Relaxed structures from a DFT study of the etch step (*O)SiF3 + HF(g) + HF(g) → *OH + HF(g) + SiF4(g) (HF breaking the last Si-O back bond, with a second HF as the proton's relay; once the site has reacted with 2 HF) on α-cristobalite SiO2(101) with 4.9 single silanols per nm²

They can include metastable forms and reference structures, such as a clean host or a free molecule. Learned potentials proposed many of the starting structures, and made any amorphous part.

A slab (F5H19O63Si32), relaxed in r2SCAN+rVV10 with the first 40 atoms held:
119
Lattice="12.8567 0 0 -2.0524 12.6918 0 0 0 25" pbc="T T F"
H 7.08 2.814 6
H 3.353 5.987 6
H -0.375 9.16 6
H 8.755 12.333 6
H 1.73 0.184 6.474
H 10.859 3.357 6.474
H 7.132 6.53 6.474
H 3.405 9.703 6.474
O 5.86 1.102 7.332
O 2.133 4.275 7.332
O 11.262 7.448 7.332
O 7.535 10.621 7.332
Si 6.589 2.542 7.355
Si 2.862 5.715 7.355
Si -0.866 8.888 7.355
Si 8.264 12.061 7.355
Si 2.254 0.295 7.843
O 9.267 0.518 7.774
Si 11.383 3.467 7.843
O 5.539 3.691 7.774
Si 7.656 6.64 7.843
O 1.812 6.864 7.774
Si 3.929 9.813 7.843
O 10.941 10.037 7.774
O 0 2.816 7.898
O 9.129 5.989 7.898
O 5.402 9.162 7.898
O 1.675 12.335 7.898
Si 5.232 0.017 8.345
O 2.383 1.84 8.29
Si 1.505 3.19 8.345
O 11.512 5.013 8.29
Si 10.634 6.363 8.345
O 7.785 8.186 8.29
Si 6.907 9.536 8.345
O 4.058 11.358 8.29
O 7.806 2.577 8.414
O 4.078 5.75 8.414
O 0.351 8.923 8.414
O 9.481 12.096 8.414
Si 5.376 4.891 8.849
Si 1.646 8.064 8.848
Si 9.105 1.719 8.851
O 10.407 2.672 8.867
O 6.676 5.85 8.861
O 2.954 9.016 8.864
Si 10.781 11.237 8.852
O -0.776 12.194 8.861
O 1.556 3.877 9.8
O 10.646 7.076 9.798
O 6.931 10.137 9.835
O 5.274 0.604 9.853
O 5.2 4.278 10.329
O 1.413 7.48 10.333
O 8.929 1.134 10.367
O 10.584 10.672 10.352
H 5.484 12.036 10.954
O 0.162 2.211 11.213
O 9.127 5.516 11.19
Si 4.554 0.416 11.297
Si 0.912 3.644 11.253
Si 9.99 6.879 11.253
Si 6.248 10.003 11.293
O 1.695 11.699 11.268
O 3.566 1.674 11.548
O 5.439 8.623 11.464
O 5.22 11.256 11.461
O -0.135 4.826 11.584
O 9.005 8.094 11.663
Si 9.523 1.52 11.834
Si 5.714 4.516 11.847
Si 1.943 7.675 11.849
Si -1.749 10.909 11.869
O 9.678 3.111 12.029
O 3.406 7.021 11.996
O 10.955 0.837 12.084
O 7.202 3.919 12.056
O -0.315 10.216 12.093
O 5.827 6.095 12.155
O 2.088 9.241 12.222
O -1.577 12.478 12.199
Si 12.515 1.168 12.347
Si 8.722 4.396 12.285
O 2.076 3.683 12.375
O 11.166 6.823 12.357
Si 4.922 7.405 12.414
O 7.447 10.122 12.37
Si 1.229 10.604 12.375
O 5.613 0.463 12.526
H 4.184 12.41 12.536
Si 3.381 2.785 12.718
Si -0.384 5.946 12.729
O 4.679 3.744 12.819
O 0.901 6.922 12.836
Si 8.753 9.257 12.755
O 8.481 0.933 12.928
O 10.031 10.227 12.867
O -0.121 1.827 13.816
O 8.941 4.985 13.783
O 1.405 11.211 13.869
O 5.091 7.754 13.976
O 3.006 2.069 14.131
H 9.853 5.005 14.109
O -0.779 5.228 14.136
H 0.779 1.778 14.168
O 8.402 8.632 14.235
H -0.362 4.386 14.349
H 4.58 8.495 14.331
H 2.221 10.99 14.333
Si 8.031 1.169 14.443
H 3.541 1.315 14.402
H 8.41 7.676 14.354
F 7.096 2.411 14.607
F 4.143 10.15 14.755
H 7.199 9.455 14.968
H 5.05 10.3 15.008
F 5.206 12.601 14.96
F 9.286 1.392 15.355
F 6.601 10.086 15.38

A slab (F5H19O63Si32), relaxed in r2SCAN+rVV10 with the first 40 atoms held:
119
Lattice="12.8567 0 0 -2.0524 12.6918 0 0 0 25" pbc="T T F"
H 7.08 2.814 6
H 3.353 5.987 6
H -0.375 9.16 6
H 8.755 12.333 6
H 1.73 0.184 6.474
H 10.859 3.357 6.474
H 7.132 6.53 6.474
H 3.405 9.703 6.474
O 5.86 1.102 7.332
O 2.133 4.275 7.332
O 11.262 7.448 7.332
O 7.535 10.621 7.332
Si 6.589 2.542 7.355
Si 2.862 5.715 7.355
Si -0.866 8.888 7.355
Si 8.264 12.061 7.355
Si 2.254 0.295 7.843
O 9.267 0.518 7.774
Si 11.383 3.467 7.843
O 5.539 3.691 7.774
Si 7.656 6.64 7.843
O 1.812 6.864 7.774
Si 3.929 9.813 7.843
O 10.941 10.037 7.774
O 0 2.816 7.898
O 9.129 5.989 7.898
O 5.402 9.162 7.898
O 1.675 12.335 7.898
Si 5.232 0.017 8.345
O 2.383 1.84 8.29
Si 1.505 3.19 8.345
O 11.512 5.013 8.29
Si 10.634 6.363 8.345
O 7.785 8.186 8.29
Si 6.907 9.536 8.345
O 4.058 11.358 8.29
O 7.806 2.577 8.414
O 4.078 5.75 8.414
O 0.351 8.923 8.414
O 9.481 12.096 8.414
Si 9.107 1.718 8.849
Si 10.774 11.234 8.841
O 10.409 2.672 8.866
Si 5.378 4.891 8.855
O 6.678 5.847 8.86
Si 1.651 8.067 8.857
O 2.954 9.022 8.86
O -0.78 12.191 8.863
O 5.276 0.618 9.845
O 1.518 3.868 9.811
O 10.654 7.046 9.807
O 6.938 10.159 9.829
O 5.202 4.294 10.345
O 10.512 10.627 10.309
O 8.956 1.115 10.358
O 1.471 7.519 10.365
H 5.419 12.02 10.976
O 9.069 5.545 11.229
Si 9.949 6.899 11.245
O 1.626 11.74 11.21
Si 4.513 0.437 11.264
O 0.114 2.28 11.317
Si 0.886 3.705 11.278
Si 6.222 9.989 11.269
O 5.445 8.579 11.352
O 5.164 11.215 11.447
O 3.54 1.715 11.485
O -0.131 4.911 11.606
O 8.997 8.157 11.566
Si 9.498 1.523 11.837
Si 11.038 10.864 11.815
Si 5.687 4.529 11.877
Si 1.937 7.782 11.9
O 9.649 3.117 11.985
O -0.384 10.162 11.992
O 7.171 3.935 12.117
O -1.616 12.45 12.073
O 10.928 0.853 12.177
O 5.762 6.102 12.205
O 3.385 7.135 12.17
Si 12.503 1.129 12.337
Si 8.702 4.396 12.308
O 2.036 9.353 12.253
Si 1.115 10.681 12.33
O 2.063 3.724 12.386
O 11.099 6.841 12.38
Si 4.939 7.476 12.438
O 7.374 10.077 12.4
O 5.541 0.456 12.515
H 4.039 12.352 12.584
Si 3.352 2.785 12.689
Si -0.405 6.04 12.744
Si 8.704 9.233 12.748
O 4.652 3.73 12.835
O 9.968 10.241 12.849
O 8.425 0.936 12.887
O 0.856 7.035 12.851
O 8.966 4.914 13.822
O 1.178 11.444 13.756
O -0.006 1.595 13.886
O 5.131 8.023 13.943
H 0.946 1.775 14.041
O 2.924 1.992 14.054
H 9.881 4.919 14.134
H 3.377 1.154 14.225
O -0.767 5.35 14.174
O 8.359 8.494 14.151
H 6.027 8.192 14.259
Si 7.957 0.876 14.412
H 0.542 11.147 14.431
H 8.92 7.778 14.46
H -0.072 4.932 14.687
F 5.191 12.2 14.678
F 6.982 2.044 14.769
H 12.466 0.548 14.941
F -0.883 10.725 15.33
F 9.201 0.985 15.36
H -1.573 11.378 15.43
F 10.242 12.502 15.55

A slab (F5H19O63Si32), relaxed in r2SCAN+rVV10 with the first 40 atoms held:
119
Lattice="12.8567 0 0 -2.0524 12.6918 0 0 0 25" pbc="T T F"
H 7.08 2.814 6
H 3.353 5.987 6
H -0.375 9.16 6
H 8.755 12.333 6
H 1.73 0.184 6.474
H 10.859 3.357 6.474
H 7.132 6.53 6.474
H 3.405 9.703 6.474
O 5.86 1.102 7.332
O 2.133 4.275 7.332
O 11.262 7.448 7.332
O 7.535 10.621 7.332
Si 6.589 2.542 7.355
Si 2.862 5.715 7.355
Si -0.866 8.888 7.355
Si 8.264 12.061 7.355
Si 2.254 0.295 7.843
O 9.267 0.518 7.774
Si 11.383 3.467 7.843
O 5.539 3.691 7.774
Si 7.656 6.64 7.843
O 1.812 6.864 7.774
Si 3.929 9.813 7.843
O 10.941 10.037 7.774
O 0 2.816 7.898
O 9.129 5.989 7.898
O 5.402 9.162 7.898
O 1.675 12.335 7.898
Si 5.232 0.017 8.345
O 2.383 1.84 8.29
Si 1.505 3.19 8.345
O 11.512 5.013 8.29
Si 10.634 6.363 8.345
O 7.785 8.186 8.29
Si 6.907 9.536 8.345
O 4.058 11.358 8.29
O 7.806 2.577 8.414
O 4.078 5.75 8.414
O 0.351 8.923 8.414
O 9.481 12.096 8.414
Si 9.104 1.718 8.848
Si 10.782 11.24 8.846
O 10.406 2.673 8.867
Si 5.375 4.89 8.852
O 6.679 5.847 8.864
Si 1.649 8.061 8.853
O 2.953 9.018 8.864
O -0.772 12.193 8.863
O 5.28 0.645 9.832
O 1.572 3.881 9.797
O 10.627 7.016 9.826
O 6.885 10.159 9.837
O 8.93 1.118 10.348
O 5.188 4.288 10.34
O 1.446 7.463 10.338
O 10.581 10.676 10.342
O 0.257 2.136 11.183
Si 0.948 3.596 11.249
Si 4.6 0.393 11.273
O 9.205 5.374 11.27
Si 10.024 6.77 11.302
O 5.603 8.389 11.342
Si 6.313 9.836 11.309
O 1.901 11.609 11.276
O 3.488 1.546 11.529
O -0.131 4.734 11.61
O 9.023 7.964 11.732
Si 9.576 1.384 11.806
Si -1.688 10.867 11.84
O 5.145 10.906 11.751
H 5.362 11.849 11.82
O 11.038 0.744 11.949
Si 5.719 4.402 11.865
Si 1.982 7.616 11.86
O 7.207 3.781 12.013
O 3.459 6.982 12.004
O -0.233 10.196 11.963
O 9.666 2.952 12.15
O -1.504 12.423 12.233
Si 12.569 1.105 12.309
Si 8.721 4.257 12.338
O 5.811 5.938 12.332
O 2.114 9.171 12.269
O 2.125 3.651 12.361
O 11.225 6.751 12.377
Si 4.986 7.322 12.413
O 7.523 9.985 12.358
Si 1.289 10.556 12.355
O 5.717 0.477 12.46
H 6.026 1.347 12.738
Si 3.352 2.66 12.705
O 4.733 3.509 12.795
Si -0.339 5.862 12.76
O 0.96 6.825 12.832
Si 8.85 9.172 12.796
O 10.143 10.124 12.833
O 8.608 0.617 12.875
H 4.444 10.64 13.099
O -0.158 1.81 13.768
O 1.367 11.218 13.837
O 8.805 4.812 13.853
O 5.193 7.874 13.918
F 4.058 10.389 13.958
O 2.962 1.936 14.108
H 0.695 1.709 14.211
H 9.678 4.959 14.237
O -0.691 5.151 14.175
H 4.763 8.711 14.154
H 3.308 1.051 14.27
H -0.387 4.247 14.312
O 8.66 8.679 14.341
H 2.22 11.066 14.266
Si 8.339 0.792 14.452
H 7.876 8.154 14.537
F 7.134 1.792 14.626
F 5.873 12.13 15.096
F 9.579 1.409 15.172
H 8.658 10.311 15.153
F 8.635 11.241 15.272

A slab (F5H19O63Si32), relaxed in r2SCAN+rVV10 with the first 40 atoms held:
119
Lattice="12.8567 0 0 -2.0524 12.6918 0 0 0 25" pbc="T T F"
H 7.08 2.814 6
H 3.353 5.987 6
H -0.375 9.16 6
H 8.755 12.333 6
H 1.73 0.184 6.474
H 10.859 3.357 6.474
H 7.132 6.53 6.474
H 3.405 9.703 6.474
O 5.86 1.102 7.332
O 2.133 4.275 7.332
O 11.262 7.448 7.332
O 7.535 10.621 7.332
Si 6.589 2.542 7.355
Si 2.862 5.715 7.355
Si -0.866 8.888 7.355
Si 8.264 12.061 7.355
Si 2.254 0.295 7.843
O 9.267 0.518 7.774
Si 11.383 3.467 7.843
O 5.539 3.691 7.774
Si 7.656 6.64 7.843
O 1.812 6.864 7.774
Si 3.929 9.813 7.843
O 10.941 10.037 7.774
O 0 2.816 7.898
O 9.129 5.989 7.898
O 5.402 9.162 7.898
O 1.675 12.335 7.898
Si 5.232 0.017 8.345
O 2.383 1.84 8.29
Si 1.505 3.19 8.345
O 11.512 5.013 8.29
Si 10.634 6.363 8.345
O 7.785 8.186 8.29
Si 6.907 9.536 8.345
O 4.058 11.358 8.29
O 7.806 2.577 8.414
O 4.078 5.75 8.414
O 0.351 8.923 8.414
O 9.481 12.096 8.414
Si 1.644 8.063 8.849
Si 10.779 11.237 8.845
Si 9.106 1.721 8.851
O 10.408 2.672 8.868
Si 5.378 4.894 8.858
O 6.68 5.849 8.859
O 2.953 9.015 8.865
O -0.775 12.191 8.862
O 5.274 0.609 9.848
O 1.546 3.863 9.809
O 10.673 7.054 9.8
O 6.943 10.117 9.85
O 1.387 7.485 10.33
O 10.545 10.663 10.331
O 8.933 1.142 10.369
O 5.212 4.329 10.362
H 5.49 11.973 10.98
O 0.174 2.176 11.232
O 9.14 5.462 11.171
Si 9.986 6.839 11.234
Si 4.548 0.413 11.284
Si 0.906 3.619 11.264
Si 6.272 9.943 11.315
O 1.683 11.7 11.252
O 5.466 8.56 11.448
O 3.564 1.67 11.538
O 5.243 11.196 11.499
O -0.15 4.793 11.601
O 8.993 8.058 11.588
Si 9.519 1.491 11.846
Si 1.923 7.665 11.846
Si 11.095 10.86 11.839
Si 5.693 4.542 11.899
O 3.38 6.997 11.955
O -0.322 10.159 11.988
O 10.956 0.82 12.092
O 9.64 3.074 12.105
O 7.182 3.946 12.122
O 2.066 9.229 12.237
O -1.586 12.425 12.197
Si 8.715 4.391 12.309
O 5.776 6.102 12.3
Si 1.199 10.588 12.325
Si 12.521 1.122 12.355
O 2.066 3.665 12.389
O 11.142 6.792 12.362
O 7.447 10.014 12.431
O 5.618 0.428 12.501
Si 4.857 7.432 12.454
H 4.105 12.312 12.529
Si 3.37 2.763 12.723
Si -0.399 5.928 12.732
O 4.666 3.718 12.839
O 0.88 6.91 12.832
Si 8.783 9.165 12.754
O 10.057 10.14 12.837
O 8.486 0.836 12.907
O -0.115 1.761 13.833
O 8.968 5.049 13.778
O 1.351 11.276 13.792
O 4.72 7.95 13.959
O 2.997 2.013 14.121
H 9.882 5.029 14.1
O -0.794 5.227 14.15
H 0.79 1.722 14.174
H 8.669 7.412 14.168
O 8.568 8.373 14.176
H 3.513 1.232 14.348
Si 7.964 0.65 14.391
H -0.328 4.425 14.405
H 5.414 8.358 14.508
H 1.488 10.695 14.544
F 5.115 12.006 14.55
F 7.099 1.851 14.887
H 7.396 8.878 15.136
F 8.756 11.065 15.198
F 9.198 0.544 15.383
H 8.239 11.806 15.414
F 6.553 9.064 15.552

A slab (H18O63Si31), relaxed in r2SCAN+rVV10 with the first 40 atoms held:
112
Lattice="12.8567 0 0 -2.0524 12.6918 0 0 0 25" pbc="T T F"
H 7.08 2.814 6
H 3.353 5.987 6
H -0.375 9.16 6
H 8.755 12.333 6
H 1.73 0.184 6.474
H 10.859 3.357 6.474
H 7.132 6.53 6.474
H 3.405 9.703 6.474
O 5.86 1.102 7.332
O 2.133 4.275 7.332
O 11.262 7.448 7.332
O 7.535 10.621 7.332
Si 6.589 2.542 7.355
Si 2.862 5.715 7.355
Si -0.866 8.888 7.355
Si 8.264 12.061 7.355
Si 2.254 0.295 7.843
O 9.267 0.518 7.774
Si 11.383 3.467 7.843
O 5.539 3.691 7.774
Si 7.656 6.64 7.843
O 1.812 6.864 7.774
Si 3.929 9.813 7.843
O 10.941 10.037 7.774
O 0 2.816 7.898
O 9.129 5.989 7.898
O 5.402 9.162 7.898
O 1.675 12.335 7.898
Si 5.232 0.017 8.345
O 2.383 1.84 8.29
Si 1.505 3.19 8.345
O 11.512 5.013 8.29
Si 10.634 6.363 8.345
O 7.785 8.186 8.29
Si 6.907 9.536 8.345
O 4.058 11.358 8.29
O 7.806 2.577 8.414
O 4.078 5.75 8.414
O 0.351 8.923 8.414
O 9.481 12.096 8.414
Si 9.108 1.723 8.84
Si 10.778 11.237 8.849
O 10.407 2.679 8.865
Si 5.378 4.892 8.852
O 6.681 5.845 8.862
Si 1.65 8.065 8.853
O 2.953 9.019 8.863
O -0.775 12.192 8.863
O 5.268 0.633 9.845
O 1.513 3.848 9.816
O 10.651 7.014 9.821
O 6.915 10.153 9.833
O 8.944 1.142 10.343
O 5.196 4.296 10.342
O 1.45 7.493 10.35
O 10.561 10.663 10.341
O 0.038 2.219 11.248
O 9.093 5.453 11.239
Si 4.511 0.456 11.26
Si 0.831 3.633 11.255
Si 9.949 6.829 11.255
O 5.527 8.434 11.268
Si 6.211 9.904 11.27
O 1.683 11.727 11.273
O 3.427 1.662 11.438
O -0.187 4.845 11.57
O 8.979 8.075 11.572
O 5.064 10.991 11.585
Si 9.451 1.452 11.84
Si 5.647 4.48 11.887
Si 1.922 7.71 11.885
Si 11.047 10.894 11.867
H 5.37 11.844 11.919
O 9.576 3.029 12.131
O 7.131 3.88 12.14
O 3.384 7.084 12.128
O -0.356 10.244 12.095
O 10.872 0.802 12.215
O -1.658 12.467 12.202
Si 8.662 4.349 12.345
O 5.74 6.031 12.296
O 2.031 9.277 12.257
Si 12.443 1.155 12.389
O 1.987 3.658 12.388
O 11.098 6.803 12.396
Si 4.936 7.43 12.402
O 7.386 10.021 12.387
Si 1.182 10.643 12.368
O 5.49 0.568 12.548
H 6.402 0.887 12.509
Si 3.281 2.719 12.662
Si -0.423 5.953 12.731
Si 8.712 9.172 12.736
O 8.288 0.728 12.756
O 4.595 3.653 12.797
O 0.849 6.944 12.83
O 9.978 10.176 12.846
H 8.534 0.477 13.651
O 8.904 4.95 13.838
O -0.138 1.793 13.859
O 5.101 8.076 13.878
O 1.321 11.295 13.859
O 2.908 1.937 14.047
H 0.789 1.773 14.145
H 9.825 4.957 14.136
O -0.779 5.218 14.142
O 8.371 8.437 14.148
H 3.339 1.088 14.198
H 6 8.238 14.188
H 8.805 7.603 14.347
H 2.151 11.116 14.309
H -0.316 4.402 14.354
